Relaxed structures from a DFT study of these cases:
- methoxo(methyl)bis(methylcyclopentadienyl)hafnium adsorbed on a full inhibitor layer of butylphosphonic acid (bound by BuPO3H2 + OH* → PC4H10O3* + H2O; 3.4 per nm²) on amorphous SiO2 with 4.1 OH per nm²
- the reaction [C4H9O3P]H* + Hf(MeCp)2Me(OMe) → [C4H9O3P]Hf(MeCp)2(OMe)* + CH4 (Hf(MeCp)2Me(OMe) = methoxo(methyl)bis(methylcyclopentadienyl)hafnium) at a full inhibitor layer of butylphosphonic acid (bound by BuPO3H2 + OH* → PC4H10O3* + H2O; 3.4 per nm²) on amorphous SiO2 with 4.1 OH per nm²
- the reaction O-H* + Hf(MeCp)2Me(OMe) → O-Hf(MeCp)2Me* + MeOH (Hf(MeCp)2Me(OMe) = methoxo(methyl)bis(methylcyclopentadienyl)hafnium) at a full inhibitor layer of butylphosphonic acid (bound by BuPO3H2 + OH* → PC4H10O3* + H2O; 3.4 per nm²) on amorphous SiO2 with 4.1 OH per nm²
- the reaction O-H* + Hf(MeCp)2Me(OMe) → O-Hf(MeCp)2(OMe)* + CH4 (Hf(MeCp)2Me(OMe) = methoxo(methyl)bis(methylcyclopentadienyl)hafnium) at a full inhibitor layer of butylphosphonic acid (bound by BuPO3H2 + OH* → PC4H10O3* + H2O; 3.4 per nm²) on amorphous SiO2 with 4.1 OH per nm²
- methoxo(methyl)bis(methylcyclopentadienyl)hafnium adsorbed on a full inhibitor layer of butylphosphonic acid (bound by BuPO3H2 + OH* → PC4H10O3* + H2O; 3.4 per nm²), less one molecule per cell, on amorphous SiO2 with 4.1 OH per nm²
- the reaction [C4H9O3P]H* + Hf(MeCp)2Me(OMe) → [C4H9O3P]Hf(MeCp)2(OMe)* + CH4 (Hf(MeCp)2Me(OMe) = methoxo(methyl)bis(methylcyclopentadienyl)hafnium) at a full inhibitor layer of butylphosphonic acid (bound by BuPO3H2 + OH* → PC4H10O3* + H2O; 3.4 per nm²), less one molecule per cell, on amorphous SiO2 with 4.1 OH per nm²
- the reaction O-H* + Hf(MeCp)2Me(OMe) → O-Hf(MeCp)2(OMe)* + CH4 (Hf(MeCp)2Me(OMe) = methoxo(methyl)bis(methylcyclopentadienyl)hafnium) at a full inhibitor layer of butylphosphonic acid (bound by BuPO3H2 + OH* → PC4H10O3* + H2O; 3.4 per nm²), less one molecule per cell, on amorphous SiO2 with 4.1 OH per nm²
- the reaction O-H* + Hf(MeCp)2Me(OMe) → O-Hf(MeCp)2Me* + MeOH (Hf(MeCp)2Me(OMe) = methoxo(methyl)bis(methylcyclopentadienyl)hafnium) at a full inhibitor layer of butylphosphonic acid (bound by BuPO3H2 + OH* → PC4H10O3* + H2O; 3.4 per nm²), less one molecule per cell, on amorphous SiO2 with 4.1 OH per nm²

They can include metastable forms and reference structures, such as a clean host or a free molecule. Learned potentials proposed many of the starting structures, and made any amorphous part.

A slab (C34H77HfO71P5Si29), relaxed in r2SCAN+rVV10 with the first 34 atoms held:
217
Lattice="12.0481 0 0 -0.1842 12.0409 0 0 0 32.5" pbc="T T F"
H 6.495 8.504 6
H 1.397 2.37 6.221
H 5.891 4.253 6.189
H 11.44 11.547 6.236
O 0.269 11.591 6.618
O 0.771 2.226 6.933
O 8.161 3.645 7.092
H 10.633 4.226 7.212
Si 6.606 3.958 7.436
Si 6.571 8.685 7.449
Si 0.771 0.764 7.654
O 7.192 10.182 7.744
H 2.94 4.14 7.884
Si 9.444 3.98 8.027
O 5.941 2.668 8.148
O 7.549 7.546 8.092
O 5.076 8.57 8.086
O 2.237 0.405 8.21
O 6.488 5.182 8.481
O 9.145 0.083 8.704
O 11.695 0.874 8.784
O 9.067 5.368 8.81
O 3.884 10.753 8.875
O 9.703 2.679 8.951
Si 7.654 6.183 8.968
Si 7.948 10.878 9.001
Si 3.326 0.06 9.347
Si 10.2 1.178 9.301
Si 4.285 9.267 9.312
O 8.806 9.659 9.647
O 2.968 8.441 9.835
O 6.863 11.426 10.101
O 5.329 9.28 10.562
O 2.308 11.819 10.685
Si 2.993 4.303 9.33
O 3.011 5.898 9.468
O 4.474 1.162 9.662
Si 5.349 2.523 9.659
O 4.358 3.743 9.986
O 1.775 3.621 10.154
O 7.309 6.463 10.518
Si 2.852 7.027 10.58
O 6.513 2.669 10.795
O 10.31 1.083 10.901
Si 9.187 9.48 11.218
O 1.407 6.815 11.283
O 11.707 3.248 11.547
O 10.673 10.014 11.461
O 4.128 7.04 11.592
Si 1.27 3.322 11.669
Si 7.095 11.484 11.713
O 9.031 3.163 11.795
O 9.003 7.97 11.751
Si 10.44 2.332 11.939
Si 4.98 8.396 11.923
O 7.895 0.88 12.04
Si 7.586 2.452 11.985
Si 7.674 7.063 11.965
Si 1.993 0.315 12.118
O 8.174 10.37 12.101
O 1.976 1.947 12.205
O 0.297 11.866 12.269
O 6.41 7.935 12.532
O 1.625 4.591 12.647
Si 1.117 6.135 12.728
Si 11.456 10.619 12.733
O 5.864 11.305 12.759
O 4 9.259 12.882
O 8.025 5.886 13.003
O 11.613 6.227 13.236
O 0.363 9.394 13.186
O 2.7 11.613 13.256
O 10.744 1.755 13.398
O 7.031 2.803 13.494
H 5.712 4.162 13.806
O 1.872 7.152 13.765
Si 3.334 10.287 13.948
O 10.462 11.2 13.879
O 5.278 4.993 14.072
Si 1.111 8.503 14.305
Si 5.891 11.348 14.402
Si 10.276 0.635 14.469
Si 8.511 5.589 14.514
O 9.256 4.175 14.602
O 8.709 0.938 14.667
Si 7.411 1.866 14.808
Si 11.233 6.562 14.795
H 4.329 7.224 14.755
O 6.188 0.816 14.944
O 2.264 9.48 14.877
O 7.08 10.382 14.929
O 4.493 10.772 14.947
O 9.62 6.738 14.966
O -0.077 7.947 15.272
H 9.64 3.97 15.509
P 5.646 5.449 15.545
O 7.218 5.75 15.505
O 11.855 5.358 15.677
C 4.8 7.024 15.721
O 11.099 0.991 15.808
H 5.552 7.799 15.891
H 8.692 8.107 15.875
O 7.494 2.789 16.132
O 7.926 8.498 16.333
P 7.846 10.078 16.302
H 0.889 11.038 16.258
O 9.15 10.753 16.353
H 11.302 10.414 16.535
O 5.293 4.478 16.599
H 3.11 6.123 16.734
H 3.097 7.882 16.694
C 3.744 7.01 16.837
O 10.288 3.914 17.003
C 0.079 10.965 16.99
P 11.534 4.726 17.12
P 11.724 0.597 17.202
H 2.78 11.773 17.244
H 5.285 2.908 17.394
O 0.796 1.526 17.526
H 0.749 2.922 17.513
O 0.766 3.984 17.523
H 5.795 9.818 17.455
H 6.388 11.481 17.488
H 3.228 10.093 17.566
C 6.687 10.435 17.606
P 7.304 2.411 17.675
O 5.757 2.146 17.811
H 10.61 6.804 17.752
O 8.078 1.205 18.049
H 7.569 4.755 17.978
H 0.301 6.737 18.013
H 0.817 9.224 17.961
C 2.965 11.046 18.037
H 9.641 0.839 18.06
C 11.416 6.181 18.161
C 4.325 7.057 18.247
O 10.603 0.638 18.276
C 0.556 10.249 18.254
H 5.003 6.211 18.387
H 4.928 7.967 18.36
C 7.708 3.878 18.614
H 3.842 11.395 18.585
H 8.773 3.804 18.841
C 7.292 10.236 18.998
H 11.765 10.166 18.95
H 8.245 10.771 19.048
C 1.755 10.89 18.951
H 2.643 6.109 19.24
H 2.55 7.875 19.19
H 7.509 9.174 19.16
C 3.233 7.028 19.309
H 1.47 11.866 19.355
H 5.812 4.13 19.61
C 11.182 5.932 19.648
H 2.319 3.131 19.791
H 10.252 5.37 19.787
H 2.019 10.272 19.815
H 11.965 1.971 19.913
C 6.863 3.986 19.886
H 6.123 11.802 19.87
H 10.329 7.885 19.974
H -0.063 5.31 20.052
H 5.417 10.205 20.061
C 6.366 10.757 20.09
H 7.313 6.066 20.202
H 3.65 7.083 20.316
H 0.003 7.787 20.29
C 11.104 7.248 20.418
H 3.819 0.365 20.45
H 6.907 3.047 20.451
C 1.616 3.23 20.604
C 0.338 2.627 20.662
C 7.314 5.133 20.78
H 10.999 11.933 20.821
H 8.352 4.961 21.084
H 4.448 2.829 21.28
H 11.729 10.398 21.334
C 3.868 0.688 21.479
H 9.834 2.149 21.487
C 6.986 10.658 21.476
H 7.921 11.223 21.518
H 5.397 5.485 21.727
H 7.212 9.62 21.738
C 11.465 11.411 21.666
C 1.777 4.009 21.779
C 4.215 1.991 21.919
C 11.757 3.006 21.868
C 10.824 7.047 21.9
H 2.642 4.6 22.04
C 6.433 5.28 22.012
O 0.73 0.04 22.128
H 9.865 6.545 22.053
H 3.909 9.878 22.124
H 2.182 10.267 22.123
H 6.316 11.063 22.238
C 10.392 2.589 22.316
H 11.597 6.426 22.357
H 10.791 7.998 22.435
Hf 1.776 1.622 22.49
H 10.72 11.317 22.466
C 0.609 3.856 22.562
H 6.438 4.362 22.605
C 3.131 10.458 22.629
C 3.465 11.913 22.622
H 9.827 3.446 22.692
H 6.769 6.097 22.653
H 10.426 1.849 23.121
C 4.148 2.008 23.324
H 0.429 4.307 23.526
H 3.043 10.087 23.65
C 3.796 0.701 23.754
H 4.321 2.86 23.965
C 1.135 1.821 24.645
H 0.073 2.072 24.739
H 3.665 0.388 24.778
H 1.284 0.863 25.155
H 1.693 2.574 25.211

A slab (C34H77HfO71P5Si29), relaxed in r2SCAN+rVV10 with the first 34 atoms held:
217
Lattice="12.0481 0 0 -0.1842 12.0409 0 0 0 32.5" pbc="T T F"
H 6.495 8.504 6
H 1.397 2.37 6.221
H 5.891 4.253 6.189
H 11.44 11.547 6.236
O 0.269 11.591 6.618
O 0.771 2.226 6.933
O 8.161 3.645 7.092
H 10.633 4.226 7.212
Si 6.606 3.958 7.436
Si 6.571 8.685 7.449
Si 0.771 0.764 7.654
O 7.192 10.182 7.744
H 2.94 4.14 7.884
Si 9.444 3.98 8.027
O 5.941 2.668 8.148
O 7.549 7.546 8.092
O 5.076 8.57 8.086
O 2.237 0.405 8.21
O 6.488 5.182 8.481
O 9.145 0.083 8.704
O 11.695 0.874 8.784
O 9.067 5.368 8.81
O 3.884 10.753 8.875
O 9.703 2.679 8.951
Si 7.654 6.183 8.968
Si 7.948 10.878 9.001
Si 3.326 0.06 9.347
Si 10.2 1.178 9.301
Si 4.285 9.267 9.312
O 8.806 9.659 9.647
O 2.968 8.441 9.835
O 6.863 11.426 10.101
O 5.329 9.28 10.562
O 2.308 11.819 10.685
Si 2.994 4.301 9.331
O 3.024 5.897 9.464
O 4.476 1.159 9.662
Si 5.352 2.52 9.661
O 4.356 3.736 9.989
O 1.77 3.628 10.154
O 7.306 6.469 10.515
Si 2.859 7.025 10.576
O 6.515 2.66 10.798
O 10.311 1.081 10.901
Si 9.197 9.479 11.212
O 1.415 6.807 11.276
O 10.686 10.014 11.431
O 11.709 3.24 11.566
O 4.134 7.041 11.591
Si 1.272 3.322 11.672
O 9.011 7.97 11.749
Si 7.1 11.477 11.717
O 9.03 3.154 11.802
Si 4.982 8.399 11.923
Si 10.439 2.32 11.952
Si 7.584 2.447 11.993
Si 7.677 7.07 11.96
Si 2.003 0.319 12.119
O 7.894 0.874 12.054
O 8.186 10.367 12.099
O 1.986 1.95 12.202
O 0.31 11.865 12.279
O 6.414 7.942 12.531
O 1.64 4.588 12.647
Si 1.134 6.133 12.725
Si 11.458 10.614 12.712
O 5.885 11.284 12.783
O 4.001 9.263 12.881
O 8.021 5.888 12.994
O 11.632 6.217 13.236
O 0.356 9.381 13.163
O 2.727 11.63 13.25
O 10.732 1.734 13.408
O 7.024 2.796 13.5
O 1.887 7.16 13.756
O 10.441 11.184 13.837
H 5.674 4.18 13.884
Si 3.341 10.298 13.944
O 5.26 5.022 14.147
Si 1.115 8.507 14.287
Si 5.902 11.339 14.428
Si 10.276 0.603 14.48
Si 8.524 5.592 14.498
O 9.255 4.174 14.581
O 8.721 0.959 14.714
Si 7.408 1.87 14.82
Si 11.252 6.56 14.791
H 4.545 7.397 14.751
O 9.639 6.737 14.943
O 2.248 9.506 14.857
O 6.193 0.81 14.961
O 7.084 10.384 14.988
O 4.499 10.76 14.958
O -0.063 7.947 15.265
H 9.665 3.945 15.475
O 7.249 5.782 15.507
P 5.675 5.516 15.595
O 11.859 5.364 15.691
O 11.171 0.919 15.781
C 4.873 7.112 15.754
H 8.792 8.118 15.792
O 7.448 2.82 16.126
H 5.63 7.835 16.068
O 8.063 8.513 16.304
P 7.958 10.089 16.292
H 0.622 10.819 16.318
O 9.249 10.793 16.254
H 3.062 6.204 16.53
H 3.068 7.962 16.526
O 5.331 4.59 16.691
C 3.685 7.083 16.728
O 10.336 3.791 16.911
P 11.519 4.682 17.104
P 11.739 0.645 17.223
H 2.847 10.351 17.339
H 11.263 10.36 17.271
C 0.098 11 17.261
O 0.825 1.579 17.489
H 0.781 2.934 17.524
H 5.317 3.064 17.509
O 0.767 4.012 17.56
H 2.743 0.011 17.659
P 7.334 2.529 17.694
H 7.867 4.829 17.721
H 6.062 9.76 17.685
C 6.95 10.399 17.727
H 6.629 11.444 17.692
O 5.793 2.308 17.935
H 10.283 6.54 17.898
H -0.027 6.831 17.92
H 9.643 1.004 18.057
O 8.098 1.322 18.089
C 2.501 11.055 18.105
C 11.248 6.097 18.177
C 4.079 7.103 18.2
O 10.602 0.777 18.264
H 4.76 6.273 18.408
H 4.629 8.028 18.415
C 1.046 10.747 18.443
C 7.832 4.06 18.494
H 8.858 3.9 18.828
H 0.953 9.702 18.756
H 2.336 6.054 18.938
H 2.154 7.817 18.887
H 8.11 9.11 19.021
C 7.776 10.154 18.997
H 8.675 10.775 18.952
C 2.854 7.003 19.099
H 4.429 11.266 19.08
H 5.89 4.519 19.306
H 7.237 6.598 19.266
C 3.402 10.992 19.326
H 0.741 11.347 19.308
H 2.14 2.073 19.491
C 6.93 4.51 19.641
C 11.298 5.816 19.678
H 3.413 9.989 19.765
H 0.208 5.353 19.933
H 10.526 5.089 19.956
C 7.297 5.911 20.12
H 3.048 11.683 20.095
H 3.115 7.059 20.158
H 10.149 7.56 20.204
H 11.881 7.819 20.177
H 6.644 11.506 20.213
H 11.136 2.47 20.317
H 4.037 3.801 20.275
H 6.122 9.834 20.338
C 7.008 10.476 20.271
C 2.092 2.726 20.351
H 6.991 3.799 20.472
H 8.34 5.927 20.455
C 11.107 7.101 20.477
H 5.363 1.594 20.597
C 3.082 3.653 20.756
H 11.921 1.03 20.939
H 5.338 6.363 20.928
C 11.749 2.088 21.139
C 0.986 2.838 21.235
C 6.386 6.399 21.238
H 6.615 7.428 21.524
C 7.873 10.31 21.512
H 8.736 10.981 21.472
H 8.253 9.288 21.597
H 0.893 10.573 21.587
C 5.234 1.49 21.666
C 2.621 4.31 21.915
H 4.56 11.373 21.898
C 11.171 6.879 21.98
H 11.175 2.171 22.063
H 6.491 5.778 22.131
C 1.329 3.801 22.209
O 1.939 0.237 22.339
H 10.41 6.165 22.306
H 0.096 6.476 22.268
H 2.479 10.343 22.343
C 4.92 0.294 22.356
H 5.585 3.555 22.436
H 7.314 10.541 22.42
C 1.539 10.909 22.409
Hf 2.95 1.875 22.55
H 3.159 5.048 22.492
H 11.013 7.81 22.527
C 5.36 2.519 22.635
H 0.709 4.093 23.043
H 1.049 10.646 23.354
C 4.825 0.574 23.737
C 5.094 1.957 23.901
H 3.582 10.919 24.531
H 1.105 2.289 24.632
C 2.2 2.327 24.629
H 5.082 2.485 24.843
C 4.355 11.631 24.823
H 2.487 3.314 25.007
H 5.253 11.058 25.072
H 2.549 1.589 25.357
H 4.208 0.091 25.732

A slab (C34H77HfO71P5Si29), relaxed in r2SCAN+rVV10 with the first 34 atoms held:
217
Lattice="12.0481 0 0 -0.1842 12.0409 0 0 0 32.5" pbc="T T F"
H 6.495 8.504 6
H 1.397 2.37 6.221
H 5.891 4.253 6.189
H 11.44 11.547 6.236
O 0.269 11.591 6.618
O 0.771 2.226 6.933
O 8.161 3.645 7.092
H 10.633 4.226 7.212
Si 6.606 3.958 7.436
Si 6.571 8.685 7.449
Si 0.771 0.764 7.654
O 7.192 10.182 7.744
H 2.94 4.14 7.884
Si 9.444 3.98 8.027
O 5.941 2.668 8.148
O 7.549 7.546 8.092
O 5.076 8.57 8.086
O 2.237 0.405 8.21
O 6.488 5.182 8.481
O 9.145 0.083 8.704
O 11.695 0.874 8.784
O 9.067 5.368 8.81
O 3.884 10.753 8.875
O 9.703 2.679 8.951
Si 7.654 6.183 8.968
Si 7.948 10.878 9.001
Si 3.326 0.06 9.347
Si 10.2 1.178 9.301
Si 4.285 9.267 9.312
O 8.806 9.659 9.647
O 2.968 8.441 9.835
O 6.863 11.426 10.101
O 5.329 9.28 10.562
O 2.308 11.819 10.685
Si 2.994 4.305 9.334
O 3.007 5.9 9.478
O 4.475 1.161 9.662
Si 5.352 2.521 9.661
O 4.361 3.742 9.987
O 1.776 3.628 10.164
O 7.308 6.465 10.515
Si 2.845 7.031 10.588
O 6.517 2.657 10.8
O 10.313 1.074 10.901
Si 9.195 9.477 11.214
O 1.399 6.824 11.291
O 10.686 10.007 11.433
O 11.713 3.228 11.565
O 4.122 7.045 11.601
Si 1.274 3.327 11.681
O 9.014 7.967 11.747
Si 7.099 11.478 11.713
O 9.043 3.151 11.79
Si 4.979 8.399 11.924
O 7.911 0.869 12.046
Si 10.446 2.311 11.952
Si 7.602 2.44 11.98
Si 7.68 7.066 11.96
Si 1.998 0.326 12.117
O 8.178 10.362 12.098
O 1.996 1.958 12.21
O 0.292 11.897 12.252
O 6.414 7.939 12.525
O 1.603 4.603 12.657
Si 1.093 6.147 12.736
Si 11.475 10.624 12.694
O 5.866 11.312 12.758
O 4.007 9.269 12.884
O 8.029 5.887 12.995
O 0.433 9.428 13.118
O 11.589 6.252 13.245
O 2.696 11.618 13.257
O 10.737 1.729 13.414
O 7.061 2.786 13.496
H 5.807 4.089 13.781
O 1.85 7.16 13.777
O 10.462 11.164 13.841
Si 3.337 10.295 13.948
O 5.323 4.902 14.028
Si 1.113 8.537 14.28
Si 5.894 11.351 14.402
Si 10.288 0.585 14.471
Si 8.53 5.582 14.5
O 9.315 4.192 14.556
O 8.729 0.913 14.706
Si 7.436 1.852 14.815
Si 11.211 6.639 14.798
O 2.274 9.483 14.883
O 7.078 10.373 14.915
O 4.493 10.786 14.949
O 6.202 0.816 14.954
O 9.597 6.763 14.972
H 3.927 6.93 14.964
H 5.511 7.713 14.957
O -0.124 8.05 15.218
H 9.744 3.949 15.44
P 5.654 5.429 15.48
O 7.236 5.694 15.493
C 4.866 7.03 15.517
O 11.9 5.533 15.736
O 11.15 0.859 15.804
H 8.618 8.058 15.933
O 7.514 2.808 16.115
O 7.843 8.48 16.349
P 7.84 10.061 16.29
O 9.178 10.67 16.31
H 0.874 10.86 16.316
O 5.255 4.541 16.59
H 11.305 10.227 16.667
O 1.006 3.663 16.762
O 10.472 3.764 16.823
P 11.771 4.493 16.93
C 4.616 7.551 16.936
H 4.461 8.631 16.863
H 0.936 2.663 17.095
H 2.497 7.264 17.122
C 0.081 10.818 17.069
P 11.737 0.457 17.211
H 5.369 3.069 17.418
H 2.726 11.905 17.351
O 0.837 1.352 17.528
H 5.516 7.409 17.547
H 5.792 9.971 17.472
H 6.505 11.588 17.469
H 3.442 5.849 17.567
C 3.409 6.939 17.641
H 3.273 10.245 17.609
C 6.725 10.524 17.596
P 7.368 2.496 17.678
H 11.016 7.35 17.837
O 5.818 2.304 17.872
H 7.462 4.839 17.923
H 9.671 0.835 18.072
O 8.126 1.289 18.079
H 0.933 9.167 18.107
C 2.967 11.165 18.116
O 10.609 0.536 18.275
C 11.929 5.468 18.418
H 0.902 5.863 18.421
C 0.616 10.188 18.36
C 7.843 3.999 18.511
H 8.935 4.035 18.477
H 9.891 6.195 18.54
C 10.911 6.589 18.622
H 3.828 11.545 18.671
C 7.333 10.292 18.98
H 8.299 10.803 19.034
C 1.779 10.914 19.035
C 3.361 7.364 19.104
H 7.526 9.223 19.12
H 11.841 10.088 19.073
H 2.474 2.62 19.157
H 11.883 4.753 19.248
H 3.342 8.453 19.2
H 9.998 9.058 19.484
H 1.436 11.865 19.453
H 2.485 6.964 19.621
H 4.247 7.002 19.635
H 0.013 1.89 19.889
H 6.222 4 19.945
C 7.315 4.07 19.946
H 2.087 10.302 19.891
H 6.194 11.859 19.893
C 1.918 3.033 19.986
H 7.38 6.213 20.014
C 11.097 7.253 19.985
H 0.05 7.699 20.026
H 5.471 10.267 20.056
C 6.426 10.807 20.088
H 4.642 1.81 20.201
C 10.043 8.309 20.279
C 0.607 2.656 20.364
H 9.051 7.859 20.355
H 7.679 3.214 20.527
C 7.741 5.37 20.618
H 8.835 5.438 20.605
H 3.289 4.576 20.833
H 11.081 6.479 20.762
C 2.336 4.069 20.859
H 11.266 12.031 21.026
H 3.521 11.497 21.084
C 4.471 1.542 21.233
H 10.243 8.831 21.218
C 0.213 3.434 21.476
H 10.144 3.761 21.544
C 7.055 10.669 21.467
H 8 11.217 21.515
H 0.149 10.642 21.622
C 3.993 0.294 21.7
H 7.266 9.622 21.703
C 1.29 4.308 21.78
C 11.822 11.64 21.89
C 7.236 5.503 22.046
H 6.143 5.524 22.076
Hf 2.186 1.96 22.208
C 10.942 3.356 22.175
H 6.396 11.068 22.241
O 1.004 0.435 22.256
H 10.673 2.324 22.411
C 4.694 2.363 22.364
H 5.053 3.381 22.352
H 7.596 6.422 22.513
H 1.304 5.021 22.592
H 7.57 4.662 22.66
H 11.119 11.521 22.724
C 3.92 0.331 23.113
H 10.95 3.925 23.105
C 4.348 1.619 23.516
H 2.517 10.66 23.517
C 3.292 11.256 24
H 4.128 10.593 24.242
C 1.706 2.692 24.283
H 0.648 2.959 24.368
H 4.396 1.972 24.535
H 2.287 3.562 24.606
H 2.887 11.633 24.941
H 1.895 1.893 25.009

A slab (C20H57O70P5Si29), relaxed in r2SCAN+rVV10 with the first 34 atoms held:
181
Lattice="12.0481 0 0 -0.1842 12.0409 0 0 0 30" pbc="T T F"
H 6.495 8.504 6
H 1.397 2.37 6.221
H 5.891 4.253 6.189
H 11.44 11.547 6.236
O 0.269 11.591 6.618
O 0.771 2.226 6.933
O 8.161 3.645 7.092
H 10.633 4.226 7.212
Si 6.606 3.958 7.436
Si 6.571 8.685 7.449
Si 0.771 0.764 7.654
O 7.192 10.182 7.744
H 2.94 4.14 7.884
Si 9.444 3.98 8.027
O 5.941 2.668 8.148
O 7.549 7.546 8.092
O 5.076 8.57 8.086
O 2.237 0.405 8.21
O 6.488 5.182 8.481
O 9.145 0.083 8.704
O 11.695 0.874 8.784
O 9.067 5.368 8.81
O 3.884 10.753 8.875
O 9.703 2.679 8.951
Si 7.654 6.183 8.968
Si 7.948 10.878 9.001
Si 3.326 0.06 9.346
Si 10.2 1.178 9.301
Si 4.285 9.267 9.312
O 8.806 9.659 9.647
O 2.968 8.441 9.835
O 6.863 11.426 10.101
O 5.329 9.28 10.562
O 2.308 11.819 10.685
Si 2.996 4.303 9.335
O 3.011 5.898 9.477
O 4.475 1.16 9.662
Si 5.353 2.519 9.661
O 4.362 3.74 9.988
O 1.777 3.628 10.166
O 7.302 6.47 10.513
Si 2.847 7.03 10.586
O 6.522 2.65 10.795
O 10.316 1.074 10.903
Si 9.194 9.477 11.214
O 1.401 6.82 11.289
O 10.683 10.011 11.438
O 11.716 3.225 11.573
O 4.123 7.044 11.6
Si 1.278 3.326 11.683
O 9.011 7.967 11.744
Si 7.099 11.475 11.712
O 9.046 3.144 11.798
Si 4.976 8.4 11.924
Si 10.451 2.306 11.962
Si 7.603 2.434 11.979
Si 7.675 7.07 11.956
Si 1.997 0.325 12.117
O 7.914 0.863 12.053
O 8.176 10.359 12.099
O 1.999 1.956 12.21
O 0.292 11.895 12.255
O 6.412 7.943 12.524
O 1.608 4.603 12.658
Si 1.096 6.146 12.735
Si 11.47 10.627 12.701
O 5.86 11.308 12.75
O 3.998 9.267 12.881
O 8.022 5.889 12.986
O 0.42 9.426 13.128
O 11.592 6.246 13.244
O 2.695 11.618 13.258
O 10.745 1.729 13.429
O 7.055 2.778 13.491
H 5.813 4.074 13.799
O 1.85 7.162 13.777
O 10.461 11.171 13.849
Si 3.332 10.294 13.948
O 5.32 4.883 14.037
Si 1.108 8.536 14.285
Si 5.894 11.34 14.393
Si 10.296 0.588 14.492
O 9.29 4.179 14.532
Si 8.523 5.578 14.488
O 8.737 0.924 14.729
Si 7.432 1.85 14.812
Si 11.211 6.629 14.796
O 6.208 0.802 14.947
H 3.95 6.944 14.872
H 5.532 7.728 14.92
O 2.269 9.485 14.885
O 7.081 10.362 14.9
O 4.494 10.779 14.944
O 9.597 6.748 14.97
O -0.121 8.035 15.227
H 9.724 3.928 15.413
P 5.651 5.45 15.474
O 7.233 5.705 15.484
C 4.866 7.052 15.461
O 11.897 5.518 15.733
O 11.153 0.833 15.836
H 8.586 8.032 15.945
O 7.475 2.82 16.105
O 7.805 8.457 16.344
P 7.826 10.039 16.28
O 9.175 10.622 16.312
H 0.838 10.888 16.382
O 5.248 4.599 16.612
O 0.977 3.586 16.67
O 10.445 3.725 16.765
H 4.403 8.667 16.771
H 11.322 10.201 16.831
P 11.76 4.427 16.875
C 4.559 7.589 16.861
H 2.431 7.311 16.986
H 0.893 2.605 17.1
C 0.085 10.844 17.175
H 2.685 12.009 17.223
P 11.666 0.458 17.284
H 5.312 3.094 17.431
H 5.752 9.986 17.409
H 6.5 11.587 17.444
H 3.36 5.893 17.454
C 3.328 6.982 17.528
H 5.433 7.454 17.51
H 3.309 10.382 17.512
C 6.693 10.518 17.566
O 0.708 1.403 17.67
P 7.314 2.505 17.664
H 11.065 7.226 17.749
O 5.767 2.323 17.861
H 7.439 4.845 17.928
C 3.009 11.314 18
H 9.566 0.823 18.079
O 8.052 1.285 18.066
H 1.031 9.265 18.237
O 10.487 0.47 18.285
H 8.911 4.017 18.448
C 11.912 5.347 18.403
C 7.821 3.995 18.5
H 0.895 5.708 18.452
H 9.895 6.13 18.468
C 0.712 10.291 18.462
H 3.891 11.752 18.469
C 10.922 6.501 18.56
C 3.247 7.409 18.988
C 7.25 10.255 18.963
C 1.904 11.07 19.02
H 3.249 8.498 19.082
H 7.43 9.182 19.087
H 8.218 10.755 19.062
H 11.793 4.617 19.211
H 10.04 9.011 19.223
H -0.063 10.213 19.229
H 1.567 12.029 19.416
H 2.346 7.037 19.481
H 4.106 7.026 19.545
H 6.221 3.995 19.949
C 7.313 4.049 19.943
C 11.085 7.231 19.89
H 0.043 7.661 19.938
H 2.303 10.503 19.868
H 6.117 11.812 19.9
H 7.426 6.186 20.04
H 5.347 10.233 19.968
H 9.042 7.891 20.142
C 10.042 8.322 20.071
C 6.312 10.746 20.057
H 7.674 3.178 20.501
C 7.761 5.33 20.638
H 8.856 5.371 20.645
H 11.02 6.509 20.712
H 10.218 8.909 20.975
C 6.895 10.52 21.444
H 7.089 9.458 21.621
H 7.844 11.051 21.556
H 6.137 5.43 22.069
C 7.229 5.452 22.058
H 6.219 10.867 22.227
H 7.551 6.384 22.524
H 7.582 4.627 22.681
